Relaxed structures from a DFT study of the reaction Si-H + CH3OH → Si-OCH3 + H2 of one molecule with one Si-H bond in hydrogenated amorphous silicon nitride (SiN:H) with 20% H (modelled as Si44N62H26)

They can include metastable forms, forms that only their symmetry keeps from distorting, and reference structures, such as a clean host or a free molecule. Many lattices were held, and may come from another functional. Learned potentials proposed many of the starting structures, and made any amorphous part.

A cell of the film after the reaction, with the volatile product taken out (1 C, 28 H, 62 N, 1 O and 44 Si atoms), relaxed in r2SCAN+rVV10:
136
Lattice="11.4759 -0.229 0.0506 -0.2291 11.1888 0.0693 0.0506 0.0698 11.2441" pbc="T T T"
Si 1.265 8.531 0.131
N 0.856 4.076 0.193
H 2.755 1.776 0.302
N 10.535 1.625 0.372
Si 6.813 8.521 0.382
N 8.278 9.469 0.384
N 1.083 6.888 0.572
N 5.548 9.711 0.591
H 0.177 9.376 0.664
H 8.738 4.017 0.783
N 2.813 9.039 0.757
N 9.74 4.2 0.884
N 2.523 1.969 1.273
H 6.094 6.661 1.493
Si 1.459 3.309 1.607
H 5.002 1.179 1.707
N 6.618 7.498 1.724
Si 10.372 1.268 2.014
Si 8.784 9.767 2.077
Si 1.226 6.347 2.192
N 4.627 0.418 2.28
Si 5.481 10.198 2.301
N 1.968 4.767 2.414
Si 9.869 4.938 2.445
N 10.26 10.711 2.42
Si 2.909 0.83 2.523
H 9.043 1.654 2.549
Si 2.828 9.056 2.496
N 0.168 2.479 2.576
N 8.263 5.622 2.766
N 11.06 6.193 2.776
N 9.057 8.252 2.818
N 1.804 10.486 2.842
N 7.195 10.263 2.912
H 4.841 6.375 2.954
Si 7.712 7.22 2.969
N 2.194 7.516 3.031
H 2.716 4.729 3.103
N 4.487 9.032 3.138
Si 0.138 10.492 3.505
Si 10.308 7.468 3.712
N 2.45 1.9 3.834
Si 5.128 7.522 3.847
N 9.736 4.063 4.015
Si 0.774 2.107 4.102
H 4.703 0.849 4.286
Si 8.528 5.226 4.399
N 11.171 8.789 4.414
H 7.27 1.739 4.546
N 6.769 7.4 4.463
Si 7.439 10.67 4.636
N 0.372 0.52 4.697
Si 2.522 7.3 4.69
N 6.825 0.898 4.907
N 9.225 0.028 5.017
N 9.486 6.599 4.956
H 9.732 10.524 5.1
H 7.407 4.851 5.231
N 4.15 7.145 5.197
N 4.364 0.847 5.25
N 0.465 3.323 5.312
H 5.441 4.909 5.289
Si 3.05 1.812 5.428
N 1.736 5.938 5.386
N 2.061 8.793 5.407
Si 10.282 3.648 5.581
N 3.286 3.472 5.833
Si 1.776 4.289 5.891
Si 0.455 8.885 5.943
N 7.058 9.595 5.988
N 8.909 2.72 6.137
H 2.752 9.147 6.061
Si 5.72 1.156 6.193
Si 7.104 7.885 6.161
Si 4.82 4.081 6.338
Si 0.58 0.469 6.427
Si 9.211 1.058 6.393
Si 9.91 6.482 6.598
N 2.044 1.263 6.696
N 5.974 2.822 6.679
N -0.041 7.482 6.84
N 10.336 4.807 6.939
Si 4.326 6.876 6.877
Si 1.371 6.532 6.973
N 8.431 7.195 7.125
N 0.339 10.067 7.134
N 10.712 0.977 7.229
Si 7.611 3.348 7.155
H 7.488 4.812 7.192
N 5.785 7.637 7.38
N 5.516 -0.015 7.506
N 7.965 0.682 7.49
N 4.307 5.246 7.533
N 2.784 7.39 7.544
Si 6.839 10.425 7.508
H 2.261 1.595 7.633
N 1.453 4.797 7.613
H 8.191 7.175 8.116
Si 11.19 4.368 8.435
H 4.343 1.919 8.572
Si 2.977 4.93 8.617
N 7.964 2.963 8.801
Si 10.776 1.147 8.937
N 7.198 9.512 8.938
Si 0.22 9.822 8.865
Si 5.031 0.712 9.011
Si 5.965 8.225 9.008
Si 7.904 1.302 9.115
Si 2.804 7.752 9.203
N 10.878 2.865 9.295
N 0.589 0.295 9.359
O 3.24 3.54 9.422
N 10.131 9.035 9.437
H 7.784 3.674 9.5
N 11.229 5.517 9.619
H 10.085 8.02 9.567
N 4.327 8.482 9.627
N 1.44 8.779 9.639
N 9.294 0.429 9.675
N 2.585 6.104 9.802
H 5.211 4.074 9.904
Si 8.728 9.904 9.939
H 2.762 11.168 9.854
N 6.47 0.963 9.963
N 3.729 11.127 10.183
N 6.76 7.438 10.314
H 0.772 0.39 10.362
C 4.314 3.651 10.379
Si 1.054 5.726 10.633
H 6.359 6.561 10.643
H 6.506 0.301 10.745
H 4.564 2.652 10.736
H 9.948 1.123 11.043
Si 10.839 3.305 11.037
Si 4.118 9.633 10.951
H 4.003 4.28 11.222

A cell of the film with the gas or its products, at a minimum along the reaction's path (1 C, 30 H, 62 N, 1 O and 44 Si atoms), relaxed in r2SCAN+rVV10:
138
Lattice="11.0636 -0.2972 -0.3035 -0.2843 11.68 0.162 -0.305 0.1654 11.3436" pbc="T T T"
N 9.356 0.907 0.07
Si 2.926 8.09 0.275
N 4.609 8.721 0.286
N 6.262 4.72 0.526
N 1.032 0.404 0.602
N 1.442 5.222 0.649
N 6.486 0.103 0.706
Si 4.887 0.981 0.813
N 10.399 3.414 0.836
Si 0.986 3.614 0.886
Si 1.74 10.701 0.912
Si 6.775 3.086 1.039
H 9.968 4.31 1.034
H 5.462 5.038 1.08
Si 10.531 8.09 1.106
H 9.172 8.618 1.301
Si 9.602 2.031 1.365
N 3.345 11.515 1.372
H 7.088 9.093 1.569
H 9 10.54 1.741
N 2.369 7.454 1.883
N 0.558 9.67 1.884
N 5.517 2.257 1.959
N 1.953 2.704 2.031
N 8.193 2.75 2.031
N 10.657 6.618 1.99
Si 4.95 8.755 2.013
Si 1.175 6.172 2.063
Si 1.205 1.154 2.198
N 6.47 9.405 2.333
Si 6.815 11.099 2.372
N 8.477 11.102 2.412
N 10.704 1.223 2.481
H 7.701 5.393 2.467
H 4.978 7.346 2.487
H 3.775 4.271 3.115
N 3.727 9.496 3.09
Si 3.283 11.194 3.055
N 8.398 5.211 3.193
H 7.857 8.19 3.155
Si 2.423 3.705 3.349
Si 9.528 6.488 3.341
Si 9.84 0.087 3.387
N 1.291 5.041 3.422
N 1.602 11.541 3.374
Si 2.668 8.167 3.478
Si 0.613 10.124 3.529
Si 5.843 1.723 3.605
Si 8.488 3.54 3.618
N 6.763 0.235 3.682
N 8.709 7.944 3.669
N 4.285 0.746 3.755
N 10.312 10.334 4.049
H 3.301 7.149 4.34
N 1.261 8.751 4.34
N 7.224 2.783 4.491
N 10.043 3.453 4.5
N 10.574 6.225 4.669
Si 9.163 9.211 4.713
N 9.239 0.768 4.843
N 2.384 2.749 4.791
Si 0.241 5 4.843
Si 3.583 1.527 5.044
Si 7.7 -0.027 5.134
H 6.923 9.404 5.116
H 4.876 3.47 5.191
N 5.038 2.464 5.287
N 7.75 9.968 5.318
Si 0.335 7.907 5.572
Si 9.99 2.13 5.658
N 10.153 8.592 5.962
Si 6.635 2.338 6.07
N 1.26 4.839 6.234
Si 1.851 3.252 6.367
H -0.079 11.558 6.38
N 3.307 0.628 6.465
N 6.874 0.611 6.548
H 9.089 5.517 6.61
H 2.564 11.399 6.62
H 9.024 2.407 6.746
H 1.843 9.984 6.74
N 0.483 2.286 6.793
N 1.408 7.502 6.799
H 6.825 3.281 7.17
N 3.284 3.19 7.393
H 7.497 5.464 7.408
Si 10.18 9.564 7.385
N -0.231 11.432 7.38
Si 1.57 5.971 7.491
H 7.881 9.198 7.516
C 8.578 5.549 7.575
Si 1.721 8.895 7.722
Si 3.552 1.509 7.895
N 3.285 5.985 7.953
Si 0.577 1.141 8.098
H 8.799 6.51 8.058
N 8.624 9.515 8.132
Si 6.341 0.055 8.227
H 4.738 9.737 8.15
O 9.075 4.444 8.345
N 5.195 1.391 8.538
Si 3.737 4.438 8.509
N 3.192 8.726 8.548
H 9.547 1.164 8.683
N 0.34 9.19 8.69
N 5.444 10.097 8.797
N 2.155 1.334 8.935
H -0.221 5.292 8.926
N 0.714 5.719 8.975
N 10.501 1.106 9.051
N 5.342 4.254 9.143
Si 3.658 7.174 9.135
H 8.548 4.361 9.155
H 3.152 9.432 9.296
N 7.619 0.023 9.428
N 5.298 7.145 9.709
Si 8.234 10.144 9.668
Si 5.38 2.616 9.803
N 2.8 4.221 9.913
H 7.448 5.698 9.952
Si 2.439 2.55 10.228
H 0.144 2.749 10.164
Si 5.999 5.54 10.191
Si 5.544 8.881 10.229
Si 0.06 9.4 10.323
Si 1.738 5.51 10.379
N 9.845 10.33 10.351
H 10.567 6.824 10.536
N 2.628 6.973 10.5
Si 10.405 0.316 10.614
N 7.195 9.127 10.65
N 4.03 2.102 10.829
N 6.77 2.506 10.789
N 0.905 2.917 10.84
N 10.412 7.788 10.811
Si 7.413 0.889 10.926
H 7.692 8.312 11.013
N 1.663 9.678 11.04

A cell of the film with the gas or its products, at a minimum along the reaction's path (1 C, 30 H, 62 N, 1 O and 44 Si atoms), relaxed in r2SCAN+rVV10:
138
Lattice="11.0636 -0.2972 -0.3035 -0.2843 11.68 0.162 -0.305 0.1654 11.3436" pbc="T T T"
N 9.332 1.006 0.073
Si 2.928 8.191 0.292
N 4.605 8.823 0.298
N 6.304 4.838 0.502
N 1.013 0.499 0.629
N 1.401 5.34 0.646
N 6.455 0.211 0.718
Si 4.855 1.102 0.832
N 10.389 3.518 0.881
Si 0.968 3.725 0.909
Si 1.724 10.802 0.933
Si 6.759 3.193 1.034
H 9.919 4.41 0.978
H 5.544 5.22 1.071
Si 10.506 8.217 1.145
N 3.606 -0.062 1.22
H 9.148 8.745 1.336
Si 9.582 2.129 1.372
H 7.074 9.211 1.586
H 8.98 10.662 1.767
N 2.355 7.558 1.895
N 0.542 9.782 1.913
N 5.492 2.38 1.96
N 1.934 2.815 2.049
N 8.172 2.854 2.023
N 10.643 6.739 2.015
Si 4.94 8.863 2.029
Si 1.156 6.285 2.075
Si 1.187 1.261 2.219
H 7.704 5.51 2.434
N 6.456 9.519 2.353
Si 6.787 11.217 2.386
N 8.451 11.221 2.435
N 10.682 1.325 2.495
H 4.968 7.454 2.502
H 3.764 4.367 3.148
N 3.708 9.6 3.098
Si 3.263 11.298 3.066
N 8.383 5.33 3.179
H 7.843 8.311 3.18
Si 9.808 0.209 3.413
Si 2.408 3.809 3.367
N 1.287 5.157 3.431
Si 9.508 6.602 3.359
N 1.584 11.651 3.397
Si 2.648 8.276 3.49
Si 5.815 1.861 3.616
Si 8.466 3.657 3.597
Si 0.591 10.243 3.558
N 6.733 0.363 3.686
N 8.693 8.062 3.698
N 4.265 0.849 3.754
N 10.29 10.459 4.084
H 3.277 7.258 4.355
N 1.242 8.863 4.357
N 7.198 2.92 4.471
N 10.039 3.564 4.471
N 10.552 6.326 4.688
Si 9.143 9.33 4.744
N 2.344 2.835 4.797
Si 0.23 5.109 4.841
N 9.189 0.904 4.863
Si 3.575 1.637 5.044
Si 7.634 0.094 5.147
N 5.026 2.581 5.237
H 4.862 3.588 5.166
H 6.914 9.505 5.215
N 7.735 10.096 5.355
Si 9.957 2.264 5.628
Si 0.317 8.008 5.577
N 10.141 8.688 5.978
Si 6.656 2.494 6.079
N 1.247 4.926 6.239
Si 1.815 3.33 6.369
H -0.05 11.614 6.414
N 3.274 0.735 6.462
N 6.747 0.724 6.531
H 2.598 11.477 6.602
N 0.414 2.386 6.81
O 8.788 2.705 6.758
N 1.395 7.596 6.798
H 1.85 10.071 6.77
H 8.693 4.766 7.095
H 9.277 0.148 7.194
H 6.513 3.463 7.16
H 8.675 0.527 7.375
N 3.263 3.271 7.377
Si 10.194 9.617 7.42
N -0.146 11.467 7.42
Si 1.582 6.07 7.475
C 9.006 3.85 7.612
H 7.901 9.23 7.556
Si 1.724 8.976 7.739
Si 3.529 1.599 7.898
H 10.063 3.92 7.881
N 3.291 6.079 7.937
Si 0.569 1.225 8.117
H 4.739 9.802 8.143
Si 6.29 0.152 8.231
N 8.642 9.547 8.176
H 8.408 3.713 8.518
Si 3.707 4.524 8.488
N 5.144 1.468 8.583
N 3.19 8.8 8.56
H 9.555 1.262 8.718
N 0.337 9.213 8.724
N 5.429 10.18 8.796
N 2.135 1.436 8.941
N 0.689 5.878 8.969
H -0.108 6.513 9.014
N 10.508 1.204 9.078
Si 3.663 7.254 9.147
N 5.283 4.341 9.167
H 3.161 9.515 9.301
N 7.582 0.109 9.436
N 5.302 7.239 9.71
Si 8.22 10.233 9.684
Si 5.334 2.709 9.823
N 2.684 4.32 9.833
H 7.454 5.746 9.812
Si 2.395 2.652 10.23
H 0.132 2.898 10.186
Si 6.021 5.627 10.153
Si 5.535 8.973 10.237
Si 1.708 5.637 10.382
Si 0.047 9.487 10.351
N 9.838 10.429 10.361
N 2.647 7.062 10.53
Si 10.397 0.418 10.635
H 10.567 6.912 10.687
N 7.182 9.224 10.671
N 6.732 2.596 10.79
N 10.373 7.892 10.849
Si 7.383 0.983 10.931
N 3.979 2.238 10.856
N 0.877 2.994 10.887
H 7.676 8.402 11.021
N 1.647 9.771 11.064

A cell of the film after the reaction, with the volatile product taken out (1 C, 28 H, 62 N, 1 O and 44 Si atoms), relaxed in r2SCAN+rVV10:
136
Lattice="11.0636 -0.2972 -0.3035 -0.2843 11.68 0.162 -0.305 0.1654 11.3436" pbc="T T T"
N 9.334 1.02 0.078
Si 2.924 8.194 0.289
N 4.602 8.826 0.299
N 6.301 4.844 0.511
N 1.012 0.497 0.624
N 1.399 5.335 0.638
N 6.453 0.218 0.731
Si 4.85 1.107 0.84
N 10.385 3.527 0.889
Si 0.96 3.721 0.902
Si 1.725 10.801 0.927
Si 6.755 3.198 1.044
H 9.924 4.42 1.013
H 5.552 5.237 1.087
Si 10.511 8.218 1.138
N 3.605 -0.063 1.221
H 9.155 8.749 1.336
Si 9.582 2.135 1.379
H 7.072 9.219 1.592
H 8.974 10.677 1.756
N 2.356 7.554 1.891
N 0.552 9.777 1.909
N 5.494 2.382 1.976
N 1.934 2.811 2.036
N 8.17 2.854 2.031
N 10.647 6.736 2.006
Si 4.937 8.865 2.029
Si 1.159 6.28 2.069
Si 1.186 1.258 2.215
H 7.723 5.497 2.42
N 6.451 9.524 2.358
Si 6.786 11.221 2.399
N 8.45 11.228 2.434
N 10.684 1.327 2.499
H 4.97 7.455 2.501
H 3.768 4.372 3.118
N 3.705 9.597 3.099
Si 3.262 11.297 3.067
N 8.393 5.324 3.174
H 7.841 8.294 3.169
Si 9.814 0.201 3.412
Si 2.418 3.807 3.353
N 1.29 5.151 3.424
Si 9.515 6.597 3.351
N 1.583 11.652 3.398
Si 2.646 8.272 3.488
Si 5.829 1.855 3.634
Si 8.475 3.656 3.605
Si 0.595 10.239 3.552
N 6.746 0.359 3.71
N 8.694 8.051 3.685
N 4.272 0.843 3.754
N 10.288 10.446 4.069
H 3.275 7.253 4.351
N 1.241 8.86 4.357
N 7.223 2.913 4.491
N 10.044 3.562 4.481
N 10.556 6.326 4.684
Si 9.14 9.318 4.73
N 2.377 2.843 4.791
Si 0.237 5.108 4.84
N 9.213 0.882 4.879
Si 3.593 1.629 5.049
H 6.902 9.507 5.134
Si 7.664 0.076 5.165
H 4.905 3.552 5.213
N 5.062 2.543 5.267
N 7.728 10.074 5.334
Si 9.978 2.25 5.627
Si 0.311 8.012 5.58
N 10.131 8.693 5.977
Si 6.714 2.472 6.106
N 1.262 4.936 6.232
Si 1.836 3.34 6.359
H -0.086 11.633 6.381
N 3.282 0.726 6.464
N 6.842 0.706 6.575
H 2.571 11.483 6.604
N 0.438 2.399 6.795
O 8.816 2.64 6.786
N 1.382 7.608 6.808
H 1.818 10.09 6.769
H 8.709 4.7 7.128
H 6.549 3.446 7.18
N 3.272 3.27 7.378
Si 10.157 9.66 7.402
N -0.24 11.519 7.383
Si 1.579 6.078 7.474
H 7.861 9.299 7.543
C 9.032 3.787 7.643
Si 1.701 8.995 7.742
Si 3.528 1.594 7.9
H 10.091 3.864 7.9
N 3.285 6.081 7.942
Si 0.544 1.234 8.097
H 4.743 9.818 8.149
Si 6.316 0.154 8.241
N 8.607 9.62 8.154
Si 3.698 4.524 8.493
N 5.149 1.465 8.582
H 8.443 3.643 8.553
N 3.173 8.813 8.557
H 9.511 1.151 8.659
N 0.31 9.266 8.711
N 5.433 10.186 8.806
N 2.119 1.431 8.931
N 10.463 1.194 9.039
N 0.679 5.884 8.966
H -0.116 6.523 9.009
Si 3.657 7.266 9.141
N 5.268 4.345 9.18
H 3.159 9.528 9.296
N 7.592 0.122 9.451
N 5.296 7.246 9.709
Si 8.216 10.25 9.691
Si 5.324 2.708 9.828
N 2.656 4.31 9.825
H 7.444 5.748 9.812
Si 2.374 2.64 10.225
H 0.119 2.982 10.152
Si 6.012 5.632 10.159
Si 5.536 8.978 10.239
Si 0.035 9.507 10.346
Si 1.703 5.644 10.375
N 9.83 10.441 10.37
N 2.644 7.066 10.526
Si 10.395 0.441 10.622
H 10.572 6.923 10.673
N 7.183 9.229 10.672
N 6.72 2.602 10.8
N 10.368 7.901 10.838
Si 7.383 0.994 10.945
N 3.964 2.235 10.858
N 0.841 2.971 10.88
H 7.681 8.411 11.028
N 1.643 9.773 11.055

A cell of the film after the gas was taken out (26 H, 62 N and 44 Si atoms), relaxed in r2SCAN+rVV10:
132
Lattice="11.0636 -0.2972 -0.3035 -0.2843 11.68 0.162 -0.305 0.1654 11.3436" pbc="T T T"
N 9.352 0.9 0.076
Si 2.925 8.089 0.277
N 4.609 8.714 0.285
N 6.324 4.73 0.486
N 1.032 0.406 0.607
N 6.483 0.1 0.712
N 1.432 5.223 0.651
Si 4.887 0.986 0.814
N 10.404 3.408 0.857
Si 0.985 3.611 0.892
Si 1.742 10.703 0.914
Si 6.784 3.09 1.025
H 9.95 4.303 0.989
H 5.564 5.115 1.054
Si 10.533 8.097 1.116
H 9.175 8.628 1.308
Si 9.601 2.025 1.371
N 3.344 11.519 1.374
H 7.086 9.094 1.571
H 8.999 10.54 1.753
N 2.367 7.453 1.884
N 0.562 9.676 1.891
N 5.52 2.268 1.953
N 1.953 2.705 2.035
N 8.191 2.744 2.03
N 10.656 6.625 1.998
Si 4.948 8.754 2.014
Si 1.17 6.174 2.068
Si 1.205 1.154 2.205
N 6.468 9.404 2.337
H 7.739 5.378 2.416
Si 6.812 11.098 2.378
N 8.475 11.102 2.422
N 10.704 1.22 2.486
H 4.975 7.346 2.49
H 3.773 4.274 3.12
N 3.725 9.497 3.09
Si 3.284 11.197 3.056
N 8.401 5.21 3.179
H 7.855 8.194 3.16
Si 9.524 6.49 3.347
Si 9.839 0.089 3.395
Si 2.421 3.709 3.352
N 1.289 5.045 3.426
N 1.604 11.545 3.384
Si 2.666 8.168 3.48
Si 0.614 10.128 3.537
Si 5.845 1.731 3.6
Si 8.487 3.54 3.612
N 6.761 0.24 3.686
N 8.707 7.948 3.674
N 4.287 0.754 3.751
N 10.313 10.337 4.058
H 3.299 7.151 4.34
N 1.259 8.75 4.344
N 7.223 2.786 4.49
N 10.042 3.452 4.497
N 10.565 6.224 4.678
Si 9.16 9.213 4.719
N 2.38 2.749 4.792
Si 0.235 5.002 4.843
N 9.236 0.773 4.853
Si 3.583 1.53 5.042
Si 7.696 -0.023 5.138
H 6.923 9.404 5.138
H 4.87 3.478 5.191
N 5.034 2.473 5.288
N 7.75 9.974 5.324
Si 0.328 7.906 5.575
Si 9.993 2.135 5.655
N 10.152 8.593 5.966
Si 6.629 2.345 6.069
N 1.254 4.835 6.235
Si 1.848 3.248 6.367
H -0.089 11.553 6.387
N 3.304 0.627 6.46
N 6.873 0.619 6.552
H 2.569 11.394 6.612
H 1.842 9.985 6.745
N 0.479 2.284 6.796
H 9.036 2.436 6.755
N 1.405 7.503 6.799
H 6.828 3.298 7.163
N 3.276 3.185 7.394
Si 10.176 9.558 7.392
N -0.24 11.429 7.388
Si 1.57 5.972 7.482
H 7.883 9.158 7.538
Si 1.721 8.894 7.726
Si 3.547 1.503 7.895
N 3.275 5.979 7.957
Si 0.573 1.136 8.103
N 8.623 9.506 8.14
H 4.743 9.729 8.146
Si 6.338 0.051 8.229
N 5.188 1.382 8.538
Si 3.73 4.431 8.509
N 3.192 8.72 8.548
H 9.538 1.112 8.686
N 0.34 9.187 8.695
N 5.446 10.091 8.794
N 2.15 1.33 8.937
H -0.244 5.373 8.934
N 0.709 5.724 8.974
N 10.494 1.105 9.055
N 5.331 4.241 9.132
Si 3.66 7.169 9.138
H 3.159 9.429 9.294
N 7.617 0.017 9.431
N 5.302 7.14 9.699
Si 8.232 10.137 9.674
Si 5.375 2.61 9.8
H 7.476 5.675 9.803
N 2.787 4.218 9.909
Si 6.044 5.531 10.134
Si 2.434 2.547 10.229
H 0.134 2.734 10.178
Si 5.546 8.871 10.226
Si 0.061 9.4 10.327
Si 1.737 5.508 10.387
N 9.844 10.33 10.353
N 2.624 6.971 10.5
Si 10.403 0.313 10.622
H 10.562 6.826 10.555
N 7.194 9.121 10.655
N 4.024 2.101 10.828
N 6.761 2.492 10.786
N 0.901 2.916 10.843
N 10.417 7.792 10.823
Si 7.409 0.882 10.93
H 7.69 8.305 11.015
N 1.664 9.68 11.043

A cell of the film with the gas or its products, at a minimum along the reaction's path (1 C, 30 H, 62 N, 1 O and 44 Si atoms), relaxed in r2SCAN+rVV10:
138
Lattice="11.0568 -0.1076 -0.2274 -0.1073 10.9765 0.3192 -0.229 0.3193 11.3428" pbc="T T T"
O 9.301 7.94 0.372
Si 3.073 9.147 0.433
H 8.143 9.672 0.533
N 1.802 1.256 0.64
H 2.958 6.792 0.595
N 5.559 1.583 0.813
N 4.418 10.105 0.843
N 3.601 7.534 0.889
Si 4.73 3.063 1.025
N 8.637 1.016 1.086
N 8.882 4.1 1.107
N 6.09 4.175 1.057
C 8.458 8.812 1.111
H 1.304 4.539 1.306
H 10.639 8.118 1.332
Si 0.733 10.864 1.326
N 0.774 3.681 1.467
H 7.577 8.277 1.482
Si 6.983 1.075 1.645
N 1.863 9.569 1.593
Si 1.913 2.428 1.866
Si 10.354 4.009 1.993
H 9.019 9.185 1.966
N 3.41 3.262 2.09
Si 7.467 3.811 2.123
N 10.985 0.211 2.232
H 6.659 6.505 2.338
N 10.918 8.146 2.316
H 5.12 5.256 2.383
Si 4.946 10.073 2.523
N 6.584 10.483 2.466
Si 9.57 1.126 2.569
Si 3.952 7.221 2.601
H 7.317 9.904 2.849
N 7.066 2.246 2.896
N 10.697 5.436 2.85
N 4.351 5.601 2.968
Si 1.427 8.666 2.98
N 9.948 2.759 3.129
N 4.994 8.475 3.241
N 4.423 0.267 3.291
Si 10.228 7.019 3.305
N 2.446 7.355 3.333
N 1.957 1.591 3.388
Si 3.485 4.236 3.544
N 7.888 4.659 3.569
Si 7.297 6.244 3.642
N 8.624 7.336 3.757
Si 0.949 0.287 3.859
H 5.118 0.103 4.046
N 8.779 0.444 3.982
Si 3.491 1.45 4.109
H 2.477 7.146 4.326
Si 9.159 3.67 4.388
N 1.999 4.568 4.438
N 1.344 9.616 4.422
Si 7.404 1.507 4.465
N 4.268 3.031 4.564
Si 0.507 5.412 4.573
Si 5.679 8.305 4.868
N 6.17 6.657 4.952
N 0.297 7.096 4.986
H 1.924 3.77 5.077
N 10.342 4.523 5.322
Si 8.571 8.024 5.335
N 8.223 2.675 5.405
N 7.171 9.061 5.415
N 0.31 0.547 5.475
N 3.139 0.714 5.627
N 6.164 0.691 5.559
N 9.933 9.041 5.565
Si 9.651 10.752 5.594
Si 0.543 8.669 5.715
H 3.633 9.049 5.731
Si 4.743 3.751 6.098
N 4.593 8.894 6.051
H 3.853 4.913 6.156
N 8.428 6.567 6.325
N 6.32 4.391 6.474
Si 6.744 6.09 6.507
Si 4.578 0.945 6.57
Si 9.677 5.418 6.648
Si 7.035 10.347 6.558
Si 1.6 11.073 6.784
Si 7.615 3.33 6.858
N 8.629 10.917 6.954
N 1.433 9.264 7.185
N 4.474 2.511 7.293
N 8.791 4.315 7.608
H 0.818 5.791 7.671
N -0.109 6.194 7.779
Si 4.729 9.239 7.758
H 10.07 1.764 7.95
N 7.376 1.987 7.871
H 3.857 5.558 7.889
N 1.672 0.875 7.992
Si 8.81 0.982 7.968
N 6.179 6.812 8.01
N 6.407 9.78 8.032
N 4.031 10.765 8.108
H 9.376 3.787 8.252
H 0.776 1.141 8.391
H 9.131 8.287 8.39
N 3.69 8.075 8.543
Si 4.542 6.591 8.664
Si 2.011 8.625 8.804
Si 2.945 0.265 8.945
Si 4.105 2.91 8.953
H 2.988 3.866 9.002
N 9.011 7.49 9.022
Si 10.501 6.584 9.127
Si 7.327 7.138 9.354
Si 6.81 2.308 9.451
N 5.597 3.523 9.615
N 0.876 7.623 9.713
Si 6.933 10.246 9.651
N 8.53 11.14 9.812
N 3.631 1.493 9.901
N 6.229 0.666 10.013
N 2.365 9.818 10.115
N 8.205 2.93 10.245
N 10.148 5.275 10.216
N 6.702 8.591 10.203
N 7.376 5.666 10.292
N 4.66 6.066 10.289
Si 8.642 4.584 10.741
H -0.097 4.837 10.736
Si 5.867 4.93 10.672
H 0.833 8.029 10.65
Si 8.956 1.451 10.793
H 10.393 1.736 10.751
H 8.948 8.351 10.75
Si 4.819 0.808 10.971
H 4.418 6.774 10.997
H 1.966 1.762 11.062
H 3.772 3.691 11.133
H 6.541 8.421 11.193
H 10.643 10.61 11.388

A cell of the film with the gas or its products, at a minimum along the reaction's path (1 C, 30 H, 62 N, 1 O and 44 Si atoms), relaxed in r2SCAN+rVV10:
138
Lattice="11.0568 -0.1076 -0.2274 -0.1073 10.9765 0.3192 -0.229 0.3193 11.3428" pbc="T T T"
H 9.444 8.44 0.079
O 10.357 10.293 0.256
H 8.36 9.8 0.399
Si 2.985 9.133 0.478
H 2.944 6.759 0.612
C 9.317 9.366 0.646
N 1.627 1.182 0.688
N 5.519 1.555 0.857
N 3.533 7.528 0.945
N 4.304 10.109 0.909
N 8.632 1.037 1.117
Si 4.685 3.029 1.067
N 6.043 4.144 1.117
N 8.836 4.072 1.17
H 10.813 7.751 1.332
H 1.262 4.493 1.389
N 0.728 3.636 1.541
Si 0.581 10.808 1.458
Si 6.97 1.042 1.648
N 1.715 9.51 1.603
H 9.328 9.203 1.716
Si 1.847 2.362 1.911
N 3.354 3.193 2.131
Si 10.302 3.957 2.056
Si 7.416 3.774 2.179
N 10.877 7.998 2.31
N 10.909 0.17 2.37
H 5.062 5.215 2.41
H 6.594 6.493 2.384
N 6.575 10.408 2.366
Si 4.927 10.043 2.549
Si 9.499 1.108 2.641
Si 3.908 7.194 2.644
H 7.312 9.796 2.695
N 7.027 2.193 2.937
N 10.633 5.38 2.921
N 4.287 5.561 2.99
Si 1.364 8.605 3.024
N 9.893 2.729 3.207
N 4.435 0.234 3.341
N 4.949 8.452 3.285
N 1.929 1.522 3.43
Si 10.154 6.951 3.377
N 2.409 7.325 3.394
Si 3.427 4.192 3.576
N 7.825 4.641 3.619
Si 7.229 6.228 3.689
N 8.556 7.343 3.778
Si 0.905 0.248 3.945
N 8.711 0.421 4.045
Si 3.47 1.408 4.147
Si 9.093 3.651 4.449
H 2.451 7.138 4.392
H 4.988 11.02 4.439
Si 7.341 1.483 4.525
N 1.942 4.523 4.479
N 1.261 9.556 4.456
N 4.219 3.005 4.608
Si 0.453 5.363 4.638
Si 5.625 8.29 4.918
N 6.115 6.645 5.008
N 0.228 7.056 5.04
H 1.881 3.728 5.124
N 10.282 4.488 5.389
Si 8.512 8.012 5.379
N 0.267 0.505 5.548
N 8.137 2.671 5.461
N 7.113 9.044 5.467
N 6.101 0.665 5.621
N 9.88 9.017 5.62
Si 9.593 10.728 5.649
N 3.098 0.672 5.664
Si 0.487 8.629 5.774
H 3.578 9.017 5.799
N 4.544 8.873 6.107
Si 4.665 3.74 6.15
H 3.749 4.882 6.209
N 8.385 6.552 6.355
N 6.232 4.405 6.526
Si 4.526 0.928 6.624
Si 6.699 6.093 6.576
Si 6.976 10.322 6.618
Si 9.622 5.398 6.708
Si 1.567 11.039 6.843
Si 7.52 3.345 6.907
N 8.557 10.912 6.988
N 1.409 9.215 7.227
N 4.403 2.495 7.343
N 8.702 4.321 7.662
H 0.769 5.692 7.717
N -0.141 6.131 7.835
Si 4.686 9.225 7.813
H 9.985 1.806 7.909
N 7.276 2.002 7.903
H 3.886 5.54 7.942
N 1.631 0.859 8.035
Si 8.723 1.027 7.959
N 6.185 6.813 8.102
N 6.355 9.751 8.099
N 3.975 10.745 8.159
H 9.263 3.785 8.319
H 0.731 1.131 8.421
N 3.675 8.051 8.607
H 10.722 9.768 8.632
Si 4.545 6.576 8.734
H 9.179 8.329 8.666
Si 1.994 8.573 8.854
Si 2.892 0.245 8.998
Si 4.054 2.896 9.011
H 2.943 3.861 9.059
N 9.027 7.426 9.121
Si 10.495 6.514 9.193
H 10.351 10.017 9.232
N 8.54 0.234 9.467
Si 6.765 2.276 9.517
Si 7.35 7.133 9.458
N 5.549 3.501 9.675
Si 6.905 10.248 9.7
N 0.902 7.518 9.762
N 3.561 1.478 9.961
N 6.156 0.634 10.062
N 2.309 9.787 10.154
N 8.155 2.901 10.3
N 10.127 5.21 10.287
N 6.777 8.605 10.326
N 7.351 5.646 10.378
N 4.631 6.05 10.36
H 10.387 1.897 10.63
Si 5.835 4.906 10.732
H 0.89 7.906 10.707
Si 9.009 1.42 10.803
Si 8.601 4.531 10.799
H -0.134 4.73 10.772
Si 4.754 0.784 11.021
H 1.824 1.649 11.117
H 4.429 6.776 11.058
H 3.724 3.679 11.184
H 6.764 8.469 11.338
